Relaxed structures: amorphous Nb0.8Er0.2O2.3 on GaN

The learned potential PET-MAD made the insulator by melting and quenching. DFT then relaxed each cell, the stacks only partly.

A periodic stack with two interfaces, and hydrogen caps where the channel is cut (Er6Ga120H18N120Nb24O78), relaxed in r2SCAN:
366
Lattice="9.5674 5.5237 0 -9.5674 5.5237 0 0 0 47.3204" pbc="T T T"
Ga -1.604 2.755 0.03
Ga 1.574 2.76 0.018
Ga -6.395 5.519 0.005
Ga -0.024 5.54 0
Ga 6.397 5.562 0.005
Ga 1.591 8.257 0.037
Ga 0.025 11.027 0.066
N 3.171 1.849 0.649
N -3.219 1.869 0.633
N -4.811 4.6 0.642
N -1.637 4.614 0.579
N 1.589 4.607 0.585
N 4.804 4.602 0.602
N 7.972 4.612 0.628
N -3.179 7.388 0.612
N -0.01 1.844 0.668
N 3.173 7.33 0.681
N -0.008 7.359 0.684
N 1.613 10.097 0.666
Ga -3.198 1.846 2.589
Ga 0 1.843 2.608
Ga 3.188 1.842 2.595
Ga -4.789 4.601 2.587
Ga -1.604 4.608 2.57
Ga 1.597 4.608 2.571
Ga 4.785 4.604 2.572
Ga -3.185 7.371 2.572
Ga -0.001 7.368 2.603
Ga 3.186 7.359 2.6
Ga -1.596 10.124 2.586
Ga 1.602 10.119 2.604
N 0 0 3.237
N -4.784 2.762 3.237
N -1.595 2.762 3.237
N 1.595 2.762 3.237
N 4.784 2.762 3.237
N -6.378 5.524 3.237
N -3.189 5.524 3.237
N 0 5.524 3.237
N 3.189 5.524 3.237
N 6.378 5.524 3.237
N -1.595 8.286 3.237
N 1.595 8.286 3.237
Ga 0 0 5.194
Ga -4.784 2.762 5.194
Ga -1.595 2.762 5.194
Ga 1.595 2.762 5.194
Ga 4.784 2.762 5.194
Ga -6.378 5.524 5.194
Ga -3.189 5.524 5.194
Ga 0 5.524 5.194
Ga 3.189 5.524 5.194
Ga 6.378 5.524 5.194
Ga -1.595 8.286 5.194
Ga 1.595 8.286 5.194
N -3.189 1.841 5.835
N 0 1.841 5.835
N 3.189 1.841 5.835
N -7.973 4.603 5.835
N -4.784 4.603 5.835
N -1.595 4.603 5.835
N 1.595 4.603 5.835
N 4.784 4.603 5.835
N 7.973 4.603 5.835
N -3.189 7.365 5.835
N 0 7.365 5.835
N 3.189 7.365 5.835
Ga -3.189 1.841 7.792
Ga 0 1.841 7.792
Ga 3.189 1.841 7.792
Ga -7.973 4.603 7.792
Ga -4.784 4.603 7.792
Ga -1.595 4.603 7.792
Ga 1.595 4.603 7.792
Ga 4.784 4.603 7.792
Ga 7.973 4.603 7.792
Ga -3.189 7.365 7.792
Ga 0 7.365 7.792
Ga 3.189 7.365 7.792
N 0 0 8.432
N -4.784 2.762 8.432
N -1.595 2.762 8.432
N 1.595 2.762 8.432
N 4.784 2.762 8.432
N -6.378 5.524 8.432
N -3.189 5.524 8.432
N 0 5.524 8.432
N 3.189 5.524 8.432
N 6.378 5.524 8.432
N -1.595 8.286 8.432
N 1.595 8.286 8.432
Ga 0 0 10.389
Ga -4.784 2.762 10.389
Ga -1.595 2.762 10.389
Ga 1.595 2.762 10.389
Ga 4.784 2.762 10.389
Ga -6.378 5.524 10.389
Ga -3.189 5.524 10.389
Ga 0 5.524 10.389
Ga 3.189 5.524 10.389
Ga 6.378 5.524 10.389
Ga -1.595 8.286 10.389
Ga 1.595 8.286 10.389
N -3.189 1.841 11.029
N 0 1.841 11.029
N 3.189 1.841 11.029
N -7.973 4.603 11.029
N -4.784 4.603 11.029
N -1.595 4.603 11.029
N 1.595 4.603 11.029
N 4.784 4.603 11.029
N 7.973 4.603 11.029
N -3.189 7.365 11.029
N 0 7.365 11.029
N 3.189 7.365 11.029
H -3.189 1.841 12.049
H 0 1.841 12.049
H 3.189 1.841 12.049
H -7.973 4.603 12.049
H -1.595 4.603 12.049
H 4.784 4.603 12.049
H -3.189 7.365 12.049
H 0 7.365 12.049
H 3.189 7.365 12.049
H -3.189 1.841 16.009
H 0 1.841 16.009
H 3.189 1.841 16.009
H -7.973 4.603 16.009
H -1.595 4.603 16.009
H 4.784 4.603 16.009
H -3.189 7.365 16.009
H 0 7.365 16.009
H 3.189 7.365 16.009
N -3.189 1.841 17.029
N 0 1.841 17.029
N 3.189 1.841 17.029
N -7.973 4.603 17.029
N -4.784 4.603 17.029
N -1.595 4.603 17.029
N 1.595 4.603 17.029
N 4.784 4.603 17.029
N 7.973 4.603 17.029
N -3.189 7.365 17.029
N 0 7.365 17.029
N 3.189 7.365 17.029
Ga 0 0 17.669
Ga -4.784 2.762 17.669
Ga -1.595 2.762 17.669
Ga 1.595 2.762 17.669
Ga 4.784 2.762 17.669
Ga -6.378 5.524 17.669
Ga -3.189 5.524 17.669
Ga 0 5.524 17.669
Ga 3.189 5.524 17.669
Ga 6.378 5.524 17.669
Ga -1.595 8.286 17.669
Ga 1.595 8.286 17.669
N 0 0 19.626
N -4.784 2.762 19.626
N -1.595 2.762 19.626
N 1.595 2.762 19.626
N 4.784 2.762 19.626
N -6.378 5.524 19.626
N -3.189 5.524 19.626
N 0 5.524 19.626
N 3.189 5.524 19.626
N 6.378 5.524 19.626
N -1.595 8.286 19.626
N 1.595 8.286 19.626
Ga -3.189 1.841 20.266
Ga 0 1.841 20.266
Ga 3.189 1.841 20.266
Ga -7.973 4.603 20.266
Ga -4.784 4.603 20.266
Ga -1.595 4.603 20.266
Ga 1.595 4.603 20.266
Ga 4.784 4.603 20.266
Ga 7.973 4.603 20.266
Ga -3.189 7.365 20.266
Ga 0 7.365 20.266
Ga 3.189 7.365 20.266
N -3.189 1.841 22.223
N 0 1.841 22.223
N 3.189 1.841 22.223
N -7.973 4.603 22.223
N -4.784 4.603 22.223
N -1.595 4.603 22.223
N 1.595 4.603 22.223
N 4.784 4.603 22.223
N 7.973 4.603 22.223
N -3.189 7.365 22.223
N 0 7.365 22.223
N 3.189 7.365 22.223
Ga 0 0 22.863
Ga -4.784 2.762 22.863
Ga -1.595 2.762 22.863
Ga 1.595 2.762 22.863
Ga 4.784 2.762 22.863
Ga -6.378 5.524 22.863
Ga -3.189 5.524 22.863
Ga 0 5.524 22.863
Ga 3.189 5.524 22.863
Ga 6.378 5.524 22.863
Ga -1.595 8.286 22.863
Ga 1.595 8.286 22.863
N 0 0 24.82
N -4.784 2.762 24.82
N -1.595 2.762 24.82
N 1.595 2.762 24.82
N 4.784 2.762 24.82
N -6.378 5.524 24.82
N -3.189 5.524 24.82
N 0 5.524 24.82
N 3.189 5.524 24.82
N 6.378 5.524 24.82
N -1.595 8.286 24.82
N 1.595 8.286 24.82
Ga 3.19 7.372 25.445
Ga 0.001 1.839 25.45
Ga 3.197 1.847 25.505
Ga -7.969 4.606 25.487
Ga -4.784 4.609 25.461
Ga -1.596 4.608 25.459
Ga 1.593 4.6 25.489
Ga 4.79 4.598 25.465
Ga -3.194 7.376 25.505
Ga 0.003 7.37 25.451
Ga 6.374 7.356 25.466
Ga -1.591 10.126 25.456
N -0.009 1.84 27.38
N -4.772 4.627 27.387
N -1.589 4.611 27.413
N 4.803 4.61 27.387
N 6.374 7.338 27.431
N 0.026 7.38 27.375
N 3.203 7.391 27.377
N -1.568 10.121 27.385
N 3.204 1.861 27.479
N -7.958 4.617 27.471
N 1.594 4.597 27.482
N -3.185 7.4 27.49
Ga -0.004 0.007 28.045
Ga -4.778 2.771 28.017
Ga -1.608 2.765 27.976
Ga 3.22 5.549 27.993
Ga 1.623 8.278 28.039
Ga 1.581 2.733 28.09
Ga -6.356 5.541 28.096
Ga -3.171 5.542 28.057
Ga 6.404 5.482 28.059
Ga -0.012 5.552 28.051
Ga -1.552 8.293 28.051
Ga 4.782 2.817 28.199
O -1.598 2.663 29.85
O -4.7 3.053 29.834
O 3.495 5.787 29.78
O -0.183 5.898 29.848
O 1.21 2.401 29.883
O 6.601 5.122 29.878
O -6.17 5.453 29.947
O -3.244 5.466 29.9
O 9.344 5.622 29.904
O 1.653 8.066 29.9
O -1.199 8.439 29.886
O 4.656 3.192 29.983
Nb -4.69 4.652 30.723
Nb -0.296 1.957 30.867
Nb 0.348 7.319 30.926
Nb 4.399 4.805 31.037
Nb -1.561 10.037 31.066
O 5.254 6.061 32.081
O 8.321 6.136 32.12
O -0.152 8.917 32.102
O 0.019 3.324 32.215
O 2.998 4.427 32.219
O -2.954 9.33 32.233
O 0.925 6.213 32.355
O -4.758 4.009 32.522
O -4.053 6.447 32.536
Nb 1.248 4.37 33.16
Nb -3.282 7.837 33.565
Er 6.348 5.746 33.847
O -1.575 7.417 33.815
O 2.145 2.73 33.879
O -6.497 5.643 33.892
Nb -4.638 5.127 34.071
Er 0.197 8.594 34.381
O 5.582 3.832 34.631
O -3.016 4.022 34.661
O 0.338 4.69 34.718
O 8.143 4.704 34.782
O 1.984 7.376 34.89
Nb 2.042 1.262 35.008
O 4.798 6.854 34.994
O -4.122 6.772 35.052
O 0.156 1.863 35.23
O -5.377 4.023 35.554
O 3.085 4.729 35.619
O -8.603 5.07 35.624
O -2.304 1.575 35.669
Nb -3.966 2.902 36.002
Er -0.984 3.605 36.038
Nb 3.113 6.486 35.984
Nb 8.826 5.843 36.085
O -0.443 7.621 36.251
Er 4.597 3.21 36.424
O 2.973 1.796 36.455
O -2.959 3.854 37.267
O 4.419 7.47 37.431
O 1.907 6.568 37.605
O -0.433 1.792 37.684
Nb 0.072 6.733 37.709
O 8.334 4.862 37.764
O -0.7 5.023 37.811
O 4.501 4.828 37.964
O -3.272 8.307 38.018
O -2.944 1.908 38.766
Nb 5.045 6.287 38.895
Nb -2.042 9.101 39.009
O -0.516 7.911 39.072
Nb -1.226 1.202 39.279
Er -2.423 4.167 39.345
O 6.637 5.228 39.689
O -1.002 2.714 40.227
O -2.711 6.08 40.372
O 9.171 5.352 40.468
O 4.203 6.687 40.497
O -4.01 3.54 40.715
O -2.071 8.676 41.096
Nb 4.917 7.887 41.935
Nb -2.858 6.838 42.03
Nb -1.035 10.013 42.058
O -4.022 5.613 42.887
O 3.608 8.656 42.923
O -2.972 2.265 43.005
O -1.307 6.624 42.993
O 0.073 9.056 43.046
O 7.076 5.081 43.09
O -4.062 8.072 43.064
O 4.408 6.241 43.157
O -0.261 1.003 43.264
O -6.677 6.751 43.295
O 1.565 6.763 43.418
Nb -1.958 1.283 44.191
Er 5.149 4.482 44.168
Nb -4.94 6.589 44.309
Nb -0.041 7.195 44.413
Nb 3.172 7.226 44.377
Nb 1.409 1.085 44.481
O 4.635 2.737 45.45
O 3.445 5.55 45.426
O -1.584 2.493 45.508
O 1.454 2.612 45.455
O -0.105 5.704 45.485
O 6.519 5.68 45.452
O -6.504 5.786 45.482
O -3.769 5.798 45.525
O 1.595 7.969 45.533
O 4.344 8.193 45.527
O -1.231 8.252 45.477
O -9.262 5.53 45.581
Ga -3.253 5.547 47.283
Ga 3.205 5.524 47.276
Ga -4.799 8.271 47.315
Ga -1.563 8.292 47.283
Ga 4.724 8.287 47.31

A periodic stack with two interfaces, and hydrogen caps where the channel is cut (Er6Ga120H18N120Nb24O78), relaxed in r2SCAN:
366
Lattice="9.5674 5.5237 0 -9.5674 5.5237 0 0 0 47.7167" pbc="T T T"
Ga -1.669 2.801 0.031
Ga -0.037 5.498 -0.002
Ga -1.601 8.255 0.027
Ga -0.042 10.996 0.04
Ga -3.214 5.5 0.074
Ga 1.574 2.767 0.293
N -0.043 1.831 0.593
N -4.855 4.603 0.597
N 4.767 4.588 0.565
N 7.928 4.579 0.64
N 0.013 7.349 0.612
N -6.392 7.351 0.606
N 3.178 7.364 0.645
N -7.993 4.617 0.67
N -1.618 4.603 0.719
N 1.575 4.603 0.66
N -3.188 7.348 0.707
N 6.343 7.352 0.659
Ga 4.782 4.605 2.543
Ga -0.022 1.833 2.61
Ga -7.968 4.601 2.591
Ga -4.798 4.599 2.566
Ga -1.597 4.607 2.621
Ga 1.596 4.626 2.616
Ga 7.958 4.597 2.589
Ga -6.361 7.35 2.601
Ga -3.185 7.363 2.613
Ga 0.005 7.366 2.573
Ga 3.189 7.368 2.573
Ga 6.366 7.361 2.588
N 0 0 3.237
N -4.784 2.762 3.237
N -1.595 2.762 3.237
N 1.595 2.762 3.237
N 4.784 2.762 3.237
N -6.378 5.524 3.237
N -3.189 5.524 3.237
N 0 5.524 3.237
N 3.189 5.524 3.237
N 6.378 5.524 3.237
N -1.595 8.286 3.237
N 1.595 8.286 3.237
Ga 0 0 5.194
Ga -4.784 2.762 5.194
Ga -1.595 2.762 5.194
Ga 1.595 2.762 5.194
Ga 4.784 2.762 5.194
Ga -6.378 5.524 5.194
Ga -3.189 5.524 5.194
Ga 0 5.524 5.194
Ga 3.189 5.524 5.194
Ga 6.378 5.524 5.194
Ga -1.595 8.286 5.194
Ga 1.595 8.286 5.194
N -3.189 1.841 5.835
N 0 1.841 5.835
N 3.189 1.841 5.835
N -7.973 4.603 5.835
N -4.784 4.603 5.835
N -1.595 4.603 5.835
N 1.595 4.603 5.835
N 4.784 4.603 5.835
N 7.973 4.603 5.835
N -3.189 7.365 5.835
N 0 7.365 5.835
N 3.189 7.365 5.835
Ga -3.189 1.841 7.792
Ga 0 1.841 7.792
Ga 3.189 1.841 7.792
Ga -7.973 4.603 7.792
Ga -4.784 4.603 7.792
Ga -1.595 4.603 7.792
Ga 1.595 4.603 7.792
Ga 4.784 4.603 7.792
Ga 7.973 4.603 7.792
Ga -3.189 7.365 7.792
Ga 0 7.365 7.792
Ga 3.189 7.365 7.792
N 0 0 8.432
N -4.784 2.762 8.432
N -1.595 2.762 8.432
N 1.595 2.762 8.432
N 4.784 2.762 8.432
N -6.378 5.524 8.432
N -3.189 5.524 8.432
N 0 5.524 8.432
N 3.189 5.524 8.432
N 6.378 5.524 8.432
N -1.595 8.286 8.432
N 1.595 8.286 8.432
Ga 0 0 10.389
Ga -4.784 2.762 10.389
Ga -1.595 2.762 10.389
Ga 1.595 2.762 10.389
Ga 4.784 2.762 10.389
Ga -6.378 5.524 10.389
Ga -3.189 5.524 10.389
Ga 0 5.524 10.389
Ga 3.189 5.524 10.389
Ga 6.378 5.524 10.389
Ga -1.595 8.286 10.389
Ga 1.595 8.286 10.389
N -3.189 1.841 11.029
N 0 1.841 11.029
N 3.189 1.841 11.029
N -7.973 4.603 11.029
N -4.784 4.603 11.029
N -1.595 4.603 11.029
N 1.595 4.603 11.029
N 4.784 4.603 11.029
N 7.973 4.603 11.029
N -3.189 7.365 11.029
N 0 7.365 11.029
N 3.189 7.365 11.029
H -3.189 1.841 12.049
H 0 1.841 12.049
H 3.189 1.841 12.049
H -7.973 4.603 12.049
H -1.595 4.603 12.049
H 4.784 4.603 12.049
H -3.189 7.365 12.049
H 0 7.365 12.049
H 3.189 7.365 12.049
H -3.189 1.841 16.009
H 0 1.841 16.009
H 3.189 1.841 16.009
H -7.973 4.603 16.009
H -1.595 4.603 16.009
H 4.784 4.603 16.009
H -3.189 7.365 16.009
H 0 7.365 16.009
H 3.189 7.365 16.009
N -3.189 1.841 17.029
N 0 1.841 17.029
N 3.189 1.841 17.029
N -7.973 4.603 17.029
N -4.784 4.603 17.029
N -1.595 4.603 17.029
N 1.595 4.603 17.029
N 4.784 4.603 17.029
N 7.973 4.603 17.029
N -3.189 7.365 17.029
N 0 7.365 17.029
N 3.189 7.365 17.029
Ga 0 0 17.669
Ga -4.784 2.762 17.669
Ga -1.595 2.762 17.669
Ga 1.595 2.762 17.669
Ga 4.784 2.762 17.669
Ga -6.378 5.524 17.669
Ga -3.189 5.524 17.669
Ga 0 5.524 17.669
Ga 3.189 5.524 17.669
Ga 6.378 5.524 17.669
Ga -1.595 8.286 17.669
Ga 1.595 8.286 17.669
N 0 0 19.626
N -4.784 2.762 19.626
N -1.595 2.762 19.626
N 1.595 2.762 19.626
N 4.784 2.762 19.626
N -6.378 5.524 19.626
N -3.189 5.524 19.626
N 0 5.524 19.626
N 3.189 5.524 19.626
N 6.378 5.524 19.626
N -1.595 8.286 19.626
N 1.595 8.286 19.626
Ga -3.189 1.841 20.266
Ga 0 1.841 20.266
Ga 3.189 1.841 20.266
Ga -7.973 4.603 20.266
Ga -4.784 4.603 20.266
Ga -1.595 4.603 20.266
Ga 1.595 4.603 20.266
Ga 4.784 4.603 20.266
Ga 7.973 4.603 20.266
Ga -3.189 7.365 20.266
Ga 0 7.365 20.266
Ga 3.189 7.365 20.266
N -3.189 1.841 22.223
N 0 1.841 22.223
N 3.189 1.841 22.223
N -7.973 4.603 22.223
N -4.784 4.603 22.223
N -1.595 4.603 22.223
N 1.595 4.603 22.223
N 4.784 4.603 22.223
N 7.973 4.603 22.223
N -3.189 7.365 22.223
N 0 7.365 22.223
N 3.189 7.365 22.223
Ga 0 0 22.863
Ga -4.784 2.762 22.863
Ga -1.595 2.762 22.863
Ga 1.595 2.762 22.863
Ga 4.784 2.762 22.863
Ga -6.378 5.524 22.863
Ga -3.189 5.524 22.863
Ga 0 5.524 22.863
Ga 3.189 5.524 22.863
Ga 6.378 5.524 22.863
Ga -1.595 8.286 22.863
Ga 1.595 8.286 22.863
N 0 0 24.82
N -4.784 2.762 24.82
N -1.595 2.762 24.82
N 1.595 2.762 24.82
N 4.784 2.762 24.82
N -6.378 5.524 24.82
N -3.189 5.524 24.82
N 0 5.524 24.82
N 3.189 5.524 24.82
N 6.378 5.524 24.82
N -1.595 8.286 24.82
N 1.595 8.286 24.82
Ga -3.197 1.851 25.446
Ga -1.597 4.6 25.438
Ga 0.016 1.84 25.467
Ga -7.964 4.602 25.495
Ga -4.787 4.604 25.474
Ga 1.607 4.598 25.455
Ga 4.784 4.6 25.461
Ga -6.38 7.359 25.481
Ga -3.184 7.377 25.453
Ga 0.015 7.378 25.463
Ga 3.179 7.367 25.493
Ga -1.592 10.127 25.468
N 0.059 1.845 27.417
N -3.198 1.881 27.375
N -4.764 4.622 27.43
N -1.581 4.6 27.385
N 1.635 4.6 27.4
N 4.801 4.597 27.41
N 7.985 4.615 27.427
N -6.365 7.357 27.426
N -3.151 7.401 27.394
N 0.057 7.39 27.403
N -7.937 4.614 27.456
N 3.178 7.37 27.453
Ga 0.042 5.527 27.919
Ga -1.568 2.753 27.976
Ga -3.163 5.55 27.973
Ga 6.378 5.558 27.98
Ga -4.764 8.277 28.037
Ga -4.788 2.784 28.076
Ga 1.633 2.78 28.105
Ga -9.534 5.528 28.053
Ga -6.352 5.538 28.133
Ga 3.21 5.523 28.061
Ga -1.545 8.291 28.054
Ga 1.616 8.313 28.185
O -0.095 5.47 29.749
O -1.433 2.398 29.766
O -3.043 5.875 29.814
O 6.299 5.888 29.804
O 1.878 3.001 29.932
O 3.436 5.371 29.91
O -4.878 8.097 29.88
O -1.221 8.074 29.869
O 4.491 8.226 29.896
O -0.174 10.925 29.902
O -6.115 5.468 29.979
O 1.593 8.636 30.038
Nb -1.364 6.155 30.849
Nb -1.562 0.931 30.886
Nb 3.16 3.691 31.096
Nb -4.615 6.538 31.143
Nb 4.817 6.512 31.082
Nb -0.125 9.157 31.308
Nb -6.39 3.806 31.363
O 7.881 4.585 31.635
O -4.791 4.795 31.853
O 3.423 7.495 31.933
O -1.579 4.615 31.973
O 4.775 4.835 31.964
O 6.359 7.215 31.953
O -0.364 7.291 32.032
O 1.455 10.06 32.026
O -2.948 7.02 32.104
O -5.667 7.622 32.218
O -0.765 1.718 32.421
O 2.411 4.142 32.661
Nb -1.849 3.173 33.13
O -6.338 3.86 33.513
O -0.42 9.14 33.507
Nb -1.917 7.899 33.659
O -3.554 3.352 33.972
Er 4.265 4.305 34.078
O -3.385 8.822 34.212
O 4.269 6.449 34.276
O -0.891 3.611 34.541
Nb 4.349 8.213 34.612
Er 1.303 9.96 34.559
O -1.581 6.589 34.818
O 1.145 0.816 35.662
O 2.712 8.663 35.803
O 0.061 9.075 36.133
O 4.373 4.43 36.286
O -4.515 2.685 36.422
Er -1.057 4.882 36.361
O 0.685 5.499 37.091
O -0.296 2.877 37.252
Nb 0.638 1.343 37.351
O -2.714 5.892 37.541
Nb 3.484 8.246 37.532
O -2.124 9.037 37.76
O 8.729 5.725 37.931
Nb -0.107 9.113 37.902
O -8.111 4.968 38.034
Nb 4.599 4.645 38.057
O 3.569 6.499 38.138
O 1.639 8.12 38.236
Nb -2.625 7.392 38.545
O -4.517 8.4 38.607
O 2.114 1.668 38.697
O -5.544 4.085 38.745
O 6.054 5.67 38.711
O -0.69 7.305 38.716
Er 1.371 6.099 38.882
O 2.919 4.351 39.14
Nb -6.831 5.302 39.447
Nb 7.744 5.597 39.719
O -0.479 9.742 40.025
Nb 3.166 2.772 40.274
O -5.686 6.488 40.338
O -1.173 1.54 40.534
O -2.841 7.265 40.477
O -7.638 4.541 40.885
O 1.056 7.214 40.98
O 6.792 4.85 41.221
O 1.688 2.719 41.301
O 4.567 3.406 41.331
Nb 0.594 8.768 41.691
Nb -3.089 8.586 41.771
O -1.157 8.59 42.337
Er -0.102 2.042 42.425
O -8.813 5.851 43.395
O -3.621 8.005 43.435
O 1.584 8.79 43.377
O -2.06 2.5 43.548
O 0.161 3.846 43.54
O 4.885 6.86 43.599
O -2.05 5.781 43.782
Nb -1.23 4.322 44.607
Er 2.993 7.262 44.629
Nb -8.242 4.789 44.836
Nb 6.207 7.269 44.772
Nb -3.029 7.111 45.039
O -6.843 5.603 45.769
O 6.514 5.766 45.822
O 4.761 8.135 45.827
O -0.213 5.123 45.949
O 2.898 5.675 45.873
O -4.518 7.819 45.948
O -1.688 8.017 45.906
O 1.733 8.556 45.892
O -0.077 10.732 45.94
O -1.948 2.93 45.951
O -3.17 5.437 45.97
Ga -6.44 5.516 47.606
Ga 3.16 5.53 47.621
Ga 6.367 5.525 47.657
Ga -4.76 8.254 47.696
Ga 1.601 8.299 47.702
Ga 4.758 8.276 47.691
